Relaxed surfaces of YCu6Ga6 (Immm)

Miller indices refer to the conventional cell with roughly a = 5.0 Å, b = 8.5 Å, c = 8.7 Å. A slab's termination, or an adsorbate's site, needn't be the most stable one. Unless it was free, the lattice is the bulk crystal's, which may come from another functional.

A (010) slab (18 Cu, 18 Ga and 3 Y atoms), relaxed in r2SCAN with the first 20 atoms held:
39
Lattice="5.1171 0 0 0 8.6216 0 0 0 26.6575" pbc="T T F"
Ga 0 0 6.525
Ga 2.559 4.311 7.006
Cu 1.251 2.125 7.241
Cu 3.866 2.125 7.241
Cu 0 4.311 7.164
Cu 1.251 6.496 7.241
Cu 3.866 6.496 7.241
Cu 2.559 0 7.419
Ga 2.559 1.759 9.314
Ga 0 3.019 9.322
Ga 0 5.603 9.322
Ga 2.559 6.862 9.314
Y 0 0 9.387
Ga 2.559 4.311 10.615
Cu 2.559 0 11.298
Cu 1.279 2.155 11.436
Cu 3.838 2.155 11.436
Cu 1.279 6.466 11.436
Cu 3.838 6.466 11.436
Cu 0 4.311 11.574
Ga 0 0 12.301
Ga 0 2.617 13.529
Ga 0 6.004 13.529
Ga 2.559 1.299 13.558
Y 2.559 4.311 13.558
Ga 2.559 7.323 13.558
Ga 0 0 14.893
Cu 0 4.311 15.437
Cu 1.283 2.17 15.645
Cu 3.834 2.17 15.645
Cu 1.283 6.452 15.645
Cu 3.834 6.452 15.645
Cu 2.559 0 15.901
Ga 2.559 4.311 16.568
Y 0 0 17.793
Ga 0 3.046 17.831
Ga 0 5.575 17.831
Ga 2.559 1.83 17.86
Ga 2.559 6.792 17.86

A (010) slab with H2O added as an adsorbate (36 Cu, 36 Ga, 2 H, 1 O and 6 Y atoms), relaxed in r2SCAN with the first 40 atoms held:
81
Lattice="5.1171 8.6216 0 -5.1171 8.6216 0 0 0 26.6575" pbc="T T F"
Ga 0 0 6.525
Ga 0 8.622 6.525
Ga -2.559 4.311 7.006
Ga 2.559 4.311 7.006
Cu -1.251 2.125 7.241
Cu 1.251 2.125 7.241
Cu 0 4.311 7.164
Cu -1.251 6.496 7.241
Cu 1.251 6.496 7.241
Cu -1.251 10.747 7.241
Cu 1.251 10.747 7.241
Cu 0 12.932 7.164
Cu -1.251 15.118 7.241
Cu 1.251 15.118 7.241
Cu -2.559 8.622 7.419
Cu 2.559 8.622 7.419
Ga 0 3.019 9.322
Ga 0 5.603 9.322
Ga -2.559 6.862 9.314
Ga 2.559 6.862 9.314
Ga -2.559 10.381 9.314
Ga 2.559 10.381 9.314
Ga 0 11.64 9.322
Ga 0 14.225 9.322
Y 0 0 9.387
Y 0 8.622 9.387
Ga -2.559 4.311 10.615
Ga 2.559 4.311 10.615
Cu -2.559 8.622 11.298
Cu 2.559 8.622 11.298
Cu -1.279 2.155 11.436
Cu 1.279 2.155 11.436
Cu -3.838 6.466 11.436
Cu -1.279 6.466 11.436
Cu 1.279 6.466 11.436
Cu 3.838 6.466 11.436
Cu -1.279 10.777 11.436
Cu 1.279 10.777 11.436
Cu 0 4.311 11.574
Cu 0 12.932 11.574
Ga -5.116 8.622 12.288
Ga -0.001 8.622 12.29
Ga 0 2.64 13.527
Ga -0.001 5.989 13.532
Ga -0.001 11.255 13.532
Ga 0 14.603 13.527
Y -2.559 4.311 13.556
Y 2.558 4.311 13.556
Ga -2.554 7.321 13.564
Ga 2.555 7.321 13.561
Ga -2.554 9.922 13.564
Ga 2.555 9.922 13.561
Ga -0.001 0 14.877
Ga -0.001 8.622 14.896
Cu 0 4.313 15.444
Cu 0 12.931 15.444
Cu -1.284 2.168 15.626
Cu 1.282 2.167 15.627
Cu -1.283 6.456 15.643
Cu 1.284 6.455 15.638
Cu -1.283 10.787 15.643
Cu 1.284 10.788 15.638
Cu -1.284 15.075 15.626
Cu 1.282 15.077 15.627
Cu -2.559 8.622 15.917
Cu 2.561 8.622 15.906
Ga -2.56 4.313 16.591
Ga 2.557 4.308 16.591
Ga -0.007 3.042 17.809
Ga 0.001 5.569 17.813
Ga -2.582 6.761 17.843
Ga 2.569 6.76 17.844
Y 5.112 8.622 17.78
Ga -2.582 10.483 17.843
Ga 2.569 10.484 17.844
Ga 0.001 11.674 17.813
Ga -0.007 14.201 17.809
Y 0.011 8.622 17.858
O -0.379 8.622 20.243
H -0.916 7.851 20.471
H -0.916 9.392 20.471

A (010) slab with H2O added as an adsorbate (36 Cu, 36 Ga, 2 H, 1 O and 6 Y atoms), relaxed in r2SCAN with the first 38 atoms held:
81
Lattice="5.1171 8.6216 0 -5.1171 8.6216 0 0 0 26.6575" pbc="T T F"
Ga 0 3.046 6.328
Ga 0 5.576 6.328
Ga -2.559 6.795 6.304
Ga 2.559 6.795 6.304
Ga -2.559 10.449 6.304
Ga 2.559 10.449 6.304
Ga 0 11.668 6.328
Ga 0 14.197 6.328
Y 0 0 6.378
Y 0 8.622 6.378
Ga -2.559 4.311 7.6
Ga 2.559 4.311 7.6
Cu -2.559 8.622 8.275
Cu 2.559 8.622 8.275
Cu -1.284 2.167 8.514
Cu 1.284 2.167 8.514
Cu -1.284 6.455 8.514
Cu 1.284 6.455 8.514
Cu -1.284 10.788 8.514
Cu 1.284 10.788 8.514
Cu -1.284 15.077 8.514
Cu 1.284 15.077 8.514
Cu 0 4.311 8.713
Cu 0 12.932 8.713
Ga 0 0 9.288
Ga 0 8.622 9.288
Ga 0 2.623 10.615
Y -2.559 4.311 10.615
Y 2.559 4.311 10.615
Ga 0 5.998 10.615
Ga -2.559 7.313 10.615
Ga 2.559 7.313 10.615
Ga -2.559 9.93 10.615
Ga 2.559 9.93 10.615
Ga 0 11.245 10.615
Ga 0 14.62 10.615
Ga 0 0 11.901
Ga 0 8.622 11.901
Cu 0 4.309 12.545
Cu 0 12.935 12.547
Cu 1.281 2.162 12.726
Cu -3.835 6.461 12.725
Cu -1.285 6.458 12.725
Cu 1.283 6.459 12.726
Cu 3.835 6.463 12.721
Cu -1.284 10.786 12.724
Cu 1.284 10.785 12.724
Cu 3.834 10.781 12.718
Cu -2.557 8.622 12.899
Cu 2.558 8.622 12.9
Ga -2.559 4.313 13.596
Ga 2.558 4.31 13.598
Ga -0.012 3.026 14.818
Ga -0.012 5.604 14.831
Ga 2.557 6.849 14.844
Ga -2.554 6.876 14.841
Y 0.022 8.622 14.767
Y 5.106 8.624 14.819
Ga -2.552 10.366 14.838
Ga 2.556 10.397 14.844
Ga -0.008 11.64 14.829
Ga -0.001 14.223 14.823
Cu -2.559 8.623 16.738
Cu 2.539 8.622 16.743
Cu -1.257 2.128 16.916
Cu 1.245 2.138 16.886
Cu -1.266 6.496 16.929
Cu 1.238 6.503 16.918
Cu 1.239 10.742 16.92
Cu -1.265 10.75 16.925
Cu -1.26 15.112 16.917
Cu 1.245 15.115 16.905
Cu -0.01 4.311 16.989
Cu -0.007 12.933 16.985
Ga 2.549 4.314 17.105
Ga 2.549 12.93 17.111
Ga -0.044 8.623 17.636
Ga 5.1 8.616 17.65
O -4.721 8.794 19.74
H -3.846 8.389 19.832
H 0.537 1.122 19.871

A (010) slab with NH3 added as an adsorbate (36 Cu, 36 Ga, 3 H, 1 N and 6 Y atoms), relaxed in r2SCAN with the first 40 atoms held:
82
Lattice="5.1171 8.6216 0 -5.1171 8.6216 0 0 0 26.6575" pbc="T T F"
Ga 0 0 6.525
Ga 0 8.622 6.525
Ga -2.559 4.311 7.006
Ga 2.559 4.311 7.006
Cu -1.251 2.125 7.241
Cu 1.251 2.125 7.241
Cu 0 4.311 7.164
Cu -1.251 6.496 7.241
Cu 1.251 6.496 7.241
Cu -1.251 10.747 7.241
Cu 1.251 10.747 7.241
Cu 0 12.932 7.164
Cu -1.251 15.118 7.241
Cu 1.251 15.118 7.241
Cu -2.559 8.622 7.419
Cu 2.559 8.622 7.419
Ga 0 3.019 9.322
Ga 0 5.603 9.322
Ga -2.559 6.862 9.314
Ga 2.559 6.862 9.314
Ga -2.559 10.381 9.314
Ga 2.559 10.381 9.314
Ga 0 11.64 9.322
Ga 0 14.225 9.322
Y 0 0 9.387
Y 0 8.622 9.387
Ga -2.559 4.311 10.615
Ga 2.559 4.311 10.615
Cu -2.559 8.622 11.298
Cu 2.559 8.622 11.298
Cu -1.279 2.155 11.436
Cu 1.279 2.155 11.436
Cu -3.838 6.466 11.436
Cu -1.279 6.466 11.436
Cu 1.279 6.466 11.436
Cu 3.838 6.466 11.436
Cu -1.279 10.777 11.436
Cu 1.279 10.777 11.436
Cu 0 4.311 11.574
Cu 0 12.932 11.574
Ga 0 0 12.288
Ga 0 8.622 12.285
Ga 0 2.632 13.533
Ga 0 5.982 13.529
Ga 0 11.261 13.529
Ga 0 14.611 13.532
Y -2.558 4.311 13.553
Y 2.559 4.311 13.553
Ga -2.563 7.321 13.562
Ga 2.564 7.32 13.562
Ga -2.563 9.923 13.562
Ga 2.564 9.923 13.562
Ga -5.116 8.622 14.897
Ga 0.001 8.622 14.873
Cu 0 4.31 15.441
Cu 0.001 12.934 15.441
Cu -1.284 2.168 15.644
Cu 1.284 2.167 15.643
Cu -1.283 6.455 15.63
Cu 1.284 6.455 15.631
Cu -1.283 10.789 15.63
Cu 1.284 10.79 15.631
Cu -1.283 15.076 15.643
Cu 1.285 15.077 15.643
Cu -2.557 8.622 15.903
Cu 2.561 8.622 15.9
Ga -2.558 4.31 16.585
Ga 2.559 4.312 16.584
Ga -0.001 3.056 17.807
Ga 0.002 5.582 17.809
Ga -2.542 6.764 17.848
Ga 2.545 6.77 17.848
Y -0.001 8.622 17.775
Ga -2.542 10.481 17.848
Ga 2.544 10.474 17.849
Ga 0.002 11.661 17.809
Ga 0 14.187 17.806
Y -5.112 8.621 17.869
N 5.109 8.619 20.351
H 4.159 8.658 20.704
H -4.625 9.419 20.723
H 0.424 16.402 20.723

A (010) slab with NH3 added as an adsorbate (36 Cu, 36 Ga, 3 H, 1 N and 6 Y atoms), relaxed in r2SCAN with the first 38 atoms held:
82
Lattice="5.1171 8.6216 0 -5.1171 8.6216 0 0 0 26.6575" pbc="T T F"
Ga 0 3.046 6.328
Ga 0 5.576 6.328
Ga -2.559 6.795 6.304
Ga 2.559 6.795 6.304
Ga -2.559 10.449 6.304
Ga 2.559 10.449 6.304
Ga 0 11.668 6.328
Ga 0 14.197 6.328
Y 0 0 6.378
Y 0 8.622 6.378
Ga -2.559 4.311 7.6
Ga 2.559 4.311 7.6
Cu -2.559 8.622 8.275
Cu 2.559 8.622 8.275
Cu -1.284 2.167 8.514
Cu 1.284 2.167 8.514
Cu -1.284 6.455 8.514
Cu 1.284 6.455 8.514
Cu -1.284 10.788 8.514
Cu 1.284 10.788 8.514
Cu -1.284 15.077 8.514
Cu 1.284 15.077 8.514
Cu 0 4.311 8.713
Cu 0 12.932 8.713
Ga 0 0 9.288
Ga 0 8.622 9.288
Ga 0 2.623 10.615
Y -2.559 4.311 10.615
Y 2.559 4.311 10.615
Ga 0 5.998 10.615
Ga -2.559 7.313 10.615
Ga 2.559 7.313 10.615
Ga -2.559 9.93 10.615
Ga 2.559 9.93 10.615
Ga 0 11.245 10.615
Ga 0 14.62 10.615
Ga 0 0 11.901
Ga 0 8.622 11.901
Cu 0 4.308 12.545
Cu 0 12.935 12.546
Cu -1.282 2.16 12.722
Cu 1.282 2.159 12.722
Cu -3.835 6.462 12.722
Cu -1.284 6.458 12.724
Cu 1.284 6.458 12.723
Cu 3.835 6.462 12.722
Cu -1.284 10.786 12.724
Cu 1.284 10.785 12.724
Cu -2.557 8.622 12.899
Cu 2.558 8.622 12.899
Ga -2.559 4.311 13.596
Ga 2.558 4.31 13.596
Ga 0 3.025 14.818
Ga 0.001 5.605 14.83
Ga -2.552 6.861 14.84
Ga 2.553 6.862 14.84
Y -5.116 8.621 14.838
Y -0.001 8.621 14.766
Ga -2.552 10.382 14.841
Ga 2.553 10.381 14.84
Ga 0.001 11.638 14.831
Ga 0 14.218 14.819
Cu -2.55 8.622 16.744
Cu 2.553 8.622 16.742
Cu -1.252 2.134 16.9
Cu 1.253 2.134 16.9
Cu -1.251 6.5 16.925
Cu 1.252 6.5 16.924
Cu -1.252 10.744 16.926
Cu 1.253 10.743 16.925
Cu -1.252 15.11 16.9
Cu 1.253 15.11 16.901
Cu 0 4.312 16.986
Cu 0 12.931 16.987
Ga -2.558 4.311 17.101
Ga 2.559 4.311 17.101
Ga 0.002 8.622 17.637
Ga -5.116 8.621 17.664
N 5.107 8.623 19.754
H 4.25 9.046 20.093
H -4.337 9.154 20.106
H 0.049 16.294 20.104
